Relaxed structures: Pm-3m LaMg(111) on P-3m1 Sb2Te(0001)

4 cells of LaMg(111) on 7 of Sb2Te(0001), with [01-1] along [5-4-10]; the film is strained by +1.9% and +1.9% in the plane and −0.6% along its normal. The learned potential PET-MAD placed the film on the substrate, for up to three pairs of terminations. DFT then relaxed up to 6 Å on each side of the interface, with the rest of the substrate held and the rest of the film rigid, and the same atoms of each slab alone.

The interface (24 La, 24 Mg, 42 Sb and 21 Te atoms), relaxed in r2SCAN+rVV10:
111
Lattice="-2.1579 11.2126 0 -8.6315 -7.4751 0 0 0 43.2" pbc="T T F"
Sb -8.627 -7.472 6.819
Sb -6.469 -3.735 6.819
Sb -8.627 0.003 6.819
Sb -4.311 0.003 6.819
Sb -6.469 3.74 6.819
Sb -2.154 3.74 6.819
Sb -4.311 7.478 6.819
Sb -8.626 -4.976 8.335
Sb -6.468 -1.238 8.335
Sb -2.152 -1.238 8.335
Sb -8.626 2.5 8.335
Sb -4.31 2.5 8.335
Sb -6.468 6.237 8.335
Sb -2.152 6.237 8.335
Sb -8.635 -2.494 10.637
Sb -4.319 -2.494 10.637
Sb -6.477 1.243 10.637
Sb -2.162 1.243 10.637
Sb -8.635 4.981 10.637
Sb -4.319 4.981 10.637
Sb -2.162 8.718 10.637
Sb -6.474 -3.737 12.15
Sb -8.632 0 12.15
Sb -4.316 0 12.15
Sb 0 0 12.15
Sb -6.474 3.738 12.15
Sb -2.158 3.737 12.15
Sb -4.316 7.475 12.15
Te -8.632 -4.983 14.701
Te -6.474 -1.246 14.701
Te -2.158 -1.246 14.701
Te -8.632 2.492 14.701
Te -4.316 2.492 14.701
Te -6.474 6.229 14.701
Te -2.158 6.229 14.701
Sb -8.632 -2.492 16.392
Sb -4.316 -2.492 16.392
Sb -6.474 1.246 16.392
Sb -2.158 1.246 16.392
Sb -8.632 4.983 16.392
Sb -4.316 4.983 16.392
Sb -2.158 8.721 16.392
Te -4.25 0.055 18.188
Te -2.034 3.677 18.172
Te -8.702 -0.021 18.304
Te -6.538 3.768 18.347
Te -4.263 7.474 18.268
Te -6.503 -3.809 18.397
Te -0.312 0.003 18.524
Sb -8.763 2.58 19.578
Sb -3.907 3.233 20.233
Sb -7.915 -5.474 20.362
Sb -6.546 -1.5 20.558
Sb -3.331 5.99 20.628
Sb -3.751 -2.021 20.915
Sb -6.07 6.397 21.4
Te -6.309 1.108 22.03
La -8.363 3.74 22.61
Te -0.668 0.553 23.04
La -3.45 1.84 23.353
Te -1.598 4.524 23.406
Te -6.531 -4.43 23.488
La -7.397 -1.425 23.785
Te -9.713 1.001 23.821
La -4.036 7.096 23.81
Te -3.913 -1.514 23.947
Te -5.524 4.193 23.98
Mg -1.078 -0.826 25.507
Mg -6.492 1.702 25.516
La -8.633 -4.999 25.771
Mg -5.159 -4.024 25.863
Mg -2.053 5.157 26.045
La -4.27 -0.852 26.929
La -9.537 0.869 26.935
La -5.345 4.485 27.018
Mg -7.562 -1.933 27.573
Mg -4.239 7.649 27.601
Mg -2.972 2.218 27.683
Mg -8.611 4.057 27.732
La -1.011 -0.466 28.963
La -6.417 1.394 28.954
La -5.286 -4.128 29.11
La -2.074 5.226 29.184
Mg -8.55 -4.784 30.214
Mg -4.234 -1.046 30.214
Mg -9.628 0.823 30.214
Mg -5.313 4.56 30.214
La -7.471 -1.669 31.351
La -3.155 2.069 31.351
La -8.55 3.937 31.351
La -4.234 7.675 31.351
Mg -5.311 -4.164 32.436
Mg -0.995 -0.426 32.436
Mg -6.39 1.443 32.436
Mg -2.074 5.18 32.436
La -8.548 -4.79 33.562
La -4.232 -1.052 33.562
La -9.627 0.816 33.562
La -5.311 4.554 33.562
Mg -7.463 -1.675 34.914
Mg -3.147 2.062 34.914
Mg -8.542 3.931 34.914
Mg -4.226 7.668 34.914
La -5.303 -4.172 35.771
La -0.987 -0.434 35.771
La -6.382 1.434 35.771
La -2.066 5.172 35.771
Mg -8.539 -4.796 36.694
Mg -4.223 -1.059 36.694
Mg -9.618 0.81 36.694
Mg -5.302 4.548 36.694

The strained slab of Pm-3m LaMg(111) alone (24 La and 24 Mg atoms), relaxed in r2SCAN+rVV10:
48
Lattice="-2.1579 11.2126 0 -8.6315 -7.4751 0 0 0 25.6" pbc="T T F"
La -7.568 -1.697 6.772
La -3.253 2.04 6.772
La -8.647 3.909 6.772
La -4.332 7.647 6.772
Mg -5.41 -4.187 7.738
Mg -1.094 -0.45 7.738
Mg -6.489 1.419 7.738
Mg -2.173 5.157 7.738
La -8.648 -4.812 8.878
La -4.332 -1.074 8.878
La -9.726 0.794 8.878
La -5.411 4.532 8.878
Mg -7.569 -1.697 10.064
Mg -3.253 2.04 10.064
Mg -8.647 3.909 10.064
Mg -4.332 7.646 10.064
La -5.408 -4.184 11.103
La -1.092 -0.446 11.103
La -6.487 1.423 11.103
La -2.171 5.16 11.103
Mg -8.646 -4.809 12.306
Mg -4.33 -1.072 12.306
Mg -9.724 0.797 12.306
Mg -5.409 4.534 12.306
La -7.567 -1.695 13.443
La -3.251 2.043 13.443
La -8.646 3.911 13.443
La -4.33 7.649 13.443
Mg -5.407 -4.189 14.528
Mg -1.091 -0.452 14.528
Mg -6.486 1.417 14.528
Mg -2.17 5.154 14.528
La -8.644 -4.816 15.655
La -4.328 -1.078 15.655
La -9.723 0.79 15.655
La -5.407 4.528 15.655
Mg -7.559 -1.701 17.006
Mg -3.243 2.036 17.006
Mg -8.638 3.905 17.006
Mg -4.322 7.643 17.006
La -5.399 -4.198 17.863
La -1.083 -0.46 17.863
La -6.478 1.408 17.863
La -2.162 5.146 17.863
Mg -8.635 -4.822 18.786
Mg -4.319 -1.085 18.786
Mg -9.714 0.784 18.786
Mg -5.398 4.522 18.786

The interface (24 La, 24 Mg, 42 Sb and 21 Te atoms), relaxed in r2SCAN+rVV10:
111
Lattice="-2.1579 11.2126 0 -8.6315 -7.4751 0 0 0 43.2" pbc="T T F"
Te -8.631 -4.982 6.959
Te -6.473 -1.245 6.959
Te -2.158 -1.245 6.959
Te -8.631 2.493 6.959
Te -4.315 2.493 6.959
Te -6.473 6.23 6.959
Te -2.158 6.23 6.959
Sb -8.627 -2.487 8.638
Sb -4.311 -2.487 8.638
Sb -6.469 1.251 8.638
Sb -2.153 1.251 8.638
Sb -8.627 4.988 8.638
Sb -4.311 4.988 8.638
Sb -2.153 8.726 8.638
Te -6.473 -3.736 10.601
Te -8.631 0.002 10.601
Te -4.315 0.002 10.601
Te 0.001 0.002 10.601
Te -6.473 3.739 10.601
Te -2.157 3.739 10.601
Te -4.315 7.477 10.601
Sb -8.632 -4.983 12.52
Sb -6.474 -1.246 12.52
Sb -2.158 -1.246 12.52
Sb -8.632 2.492 12.52
Sb -4.316 2.492 12.52
Sb -6.474 6.229 12.52
Sb -2.158 6.229 12.52
Te -8.632 -2.492 14.211
Te -4.316 -2.492 14.211
Te -6.474 1.246 14.211
Te -2.158 1.246 14.211
Te -8.632 4.983 14.211
Te -4.316 4.983 14.211
Te -2.158 8.721 14.211
Sb -6.474 -3.737 16.762
Sb -8.632 0 16.762
Sb -4.316 0 16.762
Sb 0 0 16.762
Sb -6.474 3.738 16.762
Sb -2.158 3.737 16.762
Sb -4.316 7.475 16.762
Sb -8.623 -4.976 18.32
Sb -2.152 -1.25 18.277
Sb -6.449 -1.245 18.312
Sb -8.629 2.502 18.317
Sb -4.329 2.492 18.302
Sb -6.488 6.219 18.295
Sb -2.15 6.208 18.277
Sb -4.093 -2.692 20.363
Sb -8.496 -2.113 20.446
Sb -8.88 4.955 20.54
Sb -2.772 8.082 21.135
Sb -6.673 2.021 21.37
Sb -2.173 3.793 21.365
Sb -3.718 -0.067 21.611
Sb -6.503 -3.709 21.759
Sb -6.442 4.788 22.216
Sb -8.97 1.199 22.839
Sb -1.288 -0.976 22.857
Sb -3.097 5.997 23.11
La -5.764 7.813 23.522
La -8.523 -1.881 23.7
Sb -1.122 2.494 23.661
La -4.438 2.585 23.654
La -9.368 4.318 23.664
Sb -5.465 -0.61 23.809
Mg -2.541 -0.174 25.394
Mg -7.395 1.382 25.405
Mg -6.575 -4.045 25.532
La -2.215 8.577 25.735
Mg -3.207 5.315 25.78
La -6.559 4.694 26.418
La -1.167 2.751 26.707
La -5.42 -1.048 26.786
Mg -8.797 -1.482 27.381
Mg -4.431 2.196 27.436
Mg -9.764 4.034 27.415
Mg -5.273 7.722 27.351
La -2.203 -0.325 28.749
La -7.669 1.602 28.748
La -6.544 -4.091 28.782
La -3.295 5.301 28.904
Mg -5.473 -0.937 29.918
Mg -1.157 2.8 29.918
Mg -6.552 4.669 29.918
Mg -2.236 8.407 29.918
La -8.71 -1.56 31.055
La -4.394 2.178 31.055
La -9.789 4.046 31.055
La -5.473 7.784 31.055
Mg -6.55 -4.054 32.14
Mg -2.235 -0.317 32.14
Mg -7.629 1.552 32.14
Mg -3.313 5.289 32.14
La -5.472 -0.943 33.267
La -1.156 2.794 33.267
La -6.551 4.663 33.267
La -2.235 8.4 33.267
Mg -8.703 -1.566 34.618
Mg -4.387 2.171 34.618
Mg -9.782 4.04 34.618
Mg -5.466 7.778 34.618
La -6.543 -4.063 35.475
La -2.227 -0.325 35.475
La -7.622 1.544 35.475
La -3.306 5.281 35.475
Mg -5.463 -0.95 36.398
Mg -1.147 2.788 36.398
Mg -6.542 4.657 36.398
Mg -2.226 8.394 36.398

The interface (24 La, 24 Mg, 42 Sb and 21 Te atoms), relaxed in r2SCAN+rVV10:
111
Lattice="-2.1579 11.2126 0 -8.6315 -7.4751 0 0 0 43.2" pbc="T T F"
Sb -8.627 -7.472 6.919
Sb -6.469 -3.735 6.919
Sb -8.627 0.003 6.919
Sb -4.311 0.003 6.919
Sb -6.469 3.74 6.919
Sb -2.154 3.74 6.919
Sb -4.311 7.478 6.919
Sb -8.626 -4.976 8.435
Sb -6.468 -1.238 8.435
Sb -2.152 -1.238 8.435
Sb -8.626 2.5 8.435
Sb -4.31 2.5 8.435
Sb -6.468 6.237 8.435
Sb -2.152 6.237 8.435
Sb -8.635 -2.494 10.736
Sb -4.319 -2.494 10.736
Sb -6.477 1.243 10.736
Sb -2.162 1.243 10.736
Sb -8.635 4.981 10.736
Sb -4.319 4.981 10.736
Sb -2.162 8.718 10.736
Sb -6.474 -3.737 12.25
Sb -8.632 0 12.25
Sb -4.316 0 12.25
Sb 0 0 12.25
Sb -6.474 3.738 12.25
Sb -2.158 3.737 12.25
Sb -4.316 7.475 12.25
Te -8.632 -4.983 14.801
Te -6.474 -1.246 14.801
Te -2.158 -1.246 14.801
Te -8.632 2.492 14.801
Te -4.316 2.492 14.801
Te -6.474 6.229 14.801
Te -2.158 6.229 14.801
Sb -8.632 -2.492 16.492
Sb -4.316 -2.492 16.492
Sb -6.474 1.246 16.492
Sb -2.158 1.246 16.492
Sb -8.632 4.983 16.492
Sb -4.316 4.983 16.492
Sb -2.158 8.721 16.492
Te -8.633 -7.461 18.25
Te -6.441 -3.708 18.368
Te -8.589 -0.08 18.433
Te -2.144 3.72 18.382
Te -6.454 3.695 18.469
Te -4.293 7.548 18.492
Te -4.387 -0.021 18.594
Sb -2.055 6.146 19.968
Sb -2.309 -1.247 20.201
Sb -4.678 2.453 20.458
Sb -6.827 6.309 20.452
Sb -7.84 2.402 20.724
Sb -9.129 4.879 21.25
Te -9.011 -3.013 22
Sb -4.111 -2.564 22.13
Te -4.35 4.991 22.171
Te -1.765 8.483 22.266
Mg -6.706 -1.739 22.571
Te -2.668 1.029 22.86
Mg -3.919 9.487 23.594
Mg -4.937 2.715 23.846
La -8.415 -5.44 23.994
Mg -1.94 5.859 24.008
Te -6.929 0.542 24.169
Te -7.791 3.965 24.513
La -5.567 6.173 24.823
Te -6.187 -3.313 25.033
La -4.201 -0.518 25.281
La -9.709 1.586 25.353
Mg -3.206 3.117 26.44
Mg -7.643 -1.092 26.564
Mg -4.144 8.628 26.675
Mg -8.612 5.052 26.889
La -6.377 2.336 27.256
La -1.128 0.517 27.762
La -2.181 6.108 27.754
La -5.211 -3.144 27.962
Mg -8.567 -3.863 28.499
Mg -5.42 5.394 28.586
Mg -4.32 -0.031 28.765
Mg -9.659 1.785 28.764
La -7.523 -0.728 29.981
La -3.207 3.009 29.981
La -8.602 4.878 29.981
La -4.286 8.615 29.981
Mg -5.365 -3.22 31.119
Mg -1.049 0.517 31.119
Mg -6.444 2.386 31.119
Mg -2.128 6.124 31.119
La -8.602 -3.847 32.229
La -4.287 -0.11 32.229
La -9.681 1.759 32.229
La -5.366 5.497 32.229
Mg -7.521 -0.734 33.389
Mg -3.205 3.003 33.389
Mg -8.6 4.872 33.389
Mg -4.284 8.61 33.389
La -5.36 -3.227 34.563
La -1.044 0.51 34.563
La -6.439 2.379 34.563
La -2.123 6.116 34.563
Mg -8.591 -3.851 35.582
Mg -4.275 -0.113 35.582
Mg -9.669 1.755 35.582
Mg -5.354 5.493 35.582
La -7.506 -0.742 36.607
La -3.19 2.995 36.607
La -8.585 4.864 36.607
La -4.269 8.602 36.607

The strained slab of Pm-3m LaMg(111) alone (24 La and 24 Mg atoms), relaxed in r2SCAN+rVV10:
48
Lattice="-2.1579 11.2126 0 -8.6315 -7.4751 0 0 0 25.6" pbc="T T F"
Mg -5.344 -3.435 6.76
Mg -1.028 0.302 6.76
Mg -6.423 2.171 6.76
Mg -2.107 5.909 6.76
La -8.577 -4.048 7.725
La -4.261 -0.31 7.725
La -9.656 1.558 7.725
La -5.34 5.296 7.725
Mg -7.498 -0.935 8.56
Mg -3.183 2.802 8.56
Mg -8.577 4.671 8.56
Mg -4.261 8.409 8.56
La -5.34 -3.426 9.939
La -1.024 0.311 9.939
La -6.419 2.18 9.939
La -2.103 5.918 9.939
Mg -8.576 -4.049 11.046
Mg -4.26 -0.311 11.046
Mg -9.655 1.558 11.046
Mg -5.339 5.295 11.046
La -7.496 -0.932 12.158
La -3.18 2.805 12.158
La -8.575 4.674 12.158
La -4.259 8.412 12.158
Mg -5.338 -3.424 13.296
Mg -1.022 0.314 13.296
Mg -6.417 2.182 13.296
Mg -2.101 5.92 13.296
La -8.576 -4.051 14.406
La -4.26 -0.313 14.406
La -9.655 1.556 14.406
La -5.339 5.293 14.406
Mg -7.494 -0.938 15.566
Mg -3.179 2.8 15.566
Mg -8.573 4.668 15.566
Mg -4.257 8.406 15.566
La -5.333 -3.431 16.74
La -1.017 0.306 16.74
La -6.412 2.175 16.74
La -2.096 5.913 16.74
Mg -8.564 -4.055 17.759
Mg -4.248 -0.317 17.759
Mg -9.643 1.552 17.759
Mg -5.327 5.289 17.759
La -7.479 -0.946 18.784
La -3.163 2.792 18.784
La -8.558 4.66 18.784
La -4.242 8.398 18.784
